Relaxed point defects in NaSr5Mn6O18 (P63/mcm)

Each is one defect in a periodic cell, named by the atoms that it adds and removes. Nearby atoms may have rearranged, and its site needn't be the most stable one. Unless it was free, the lattice is the bulk crystal's, which may come from another functional.

One O vacancy (Mn12Na2O35Sr10), relaxed in r2SCAN:
59
Lattice="0 0 9.0408 4.6963 8.1342 0 -9.3926 0 0" pbc="T T T"
O -2.318 1.325 0.006
O -2.356 4.059 0.002
O 2.34 4.075 0.002
O 2.379 6.81 0.006
O -4.746 0 0.122
Mn -3.178 0 0.913
Mn 1.533 2.693 1.006
Mn -3.163 5.441 1.006
Sr -6.508 0 2.26
O -3.549 1.222 2.26
O 0.791 1.502 2.26
O -6.407 2.658 2.26
Sr -1.524 2.835 2.26
O 0.86 3.961 2.26
O -3.836 4.173 2.26
Sr -6.22 5.299 2.26
O -1.711 5.476 2.26
O -3.905 6.632 2.26
O 1.147 6.912 2.26
Mn 1.533 2.693 3.515
Mn -3.163 5.441 3.515
Mn -3.178 0 3.608
O -4.746 0 4.399
O -2.318 1.325 4.514
O -7.052 1.368 4.547
O -0.009 2.782 4.53
O -2.356 4.059 4.518
O 2.34 4.075 4.518
O -4.705 5.352 4.53
O -2.355 6.766 4.547
O 2.379 6.81 4.514
Sr -4.714 2.736 4.577
Sr -0.017 5.399 4.577
Na -9.369 0 4.967
Mn -6.304 0 5.535
Mn -1.555 2.703 5.531
Mn -6.251 5.431 5.531
O -7.677 0 6.781
Sr -3.043 0 6.781
O -5.534 1.227 6.781
O -0.83 1.49 6.781
O -3.003 2.675 6.781
Sr 1.548 2.713 6.781
O -0.874 3.961 6.781
O -5.57 4.173 6.781
Sr -3.148 5.421 6.781
O 1.694 5.46 6.781
O -5.526 6.644 6.781
O -0.837 6.907 6.781
Mn -6.304 0 8.026
Mn -1.555 2.703 8.03
Mn -6.251 5.431 8.03
Na -9.369 0 8.595
O -7.052 1.368 9.014
Sr -4.714 2.736 8.984
O -0.009 2.782 9.032
O -4.705 5.352 9.032
Sr -0.017 5.399 8.984
O -2.355 6.766 9.014
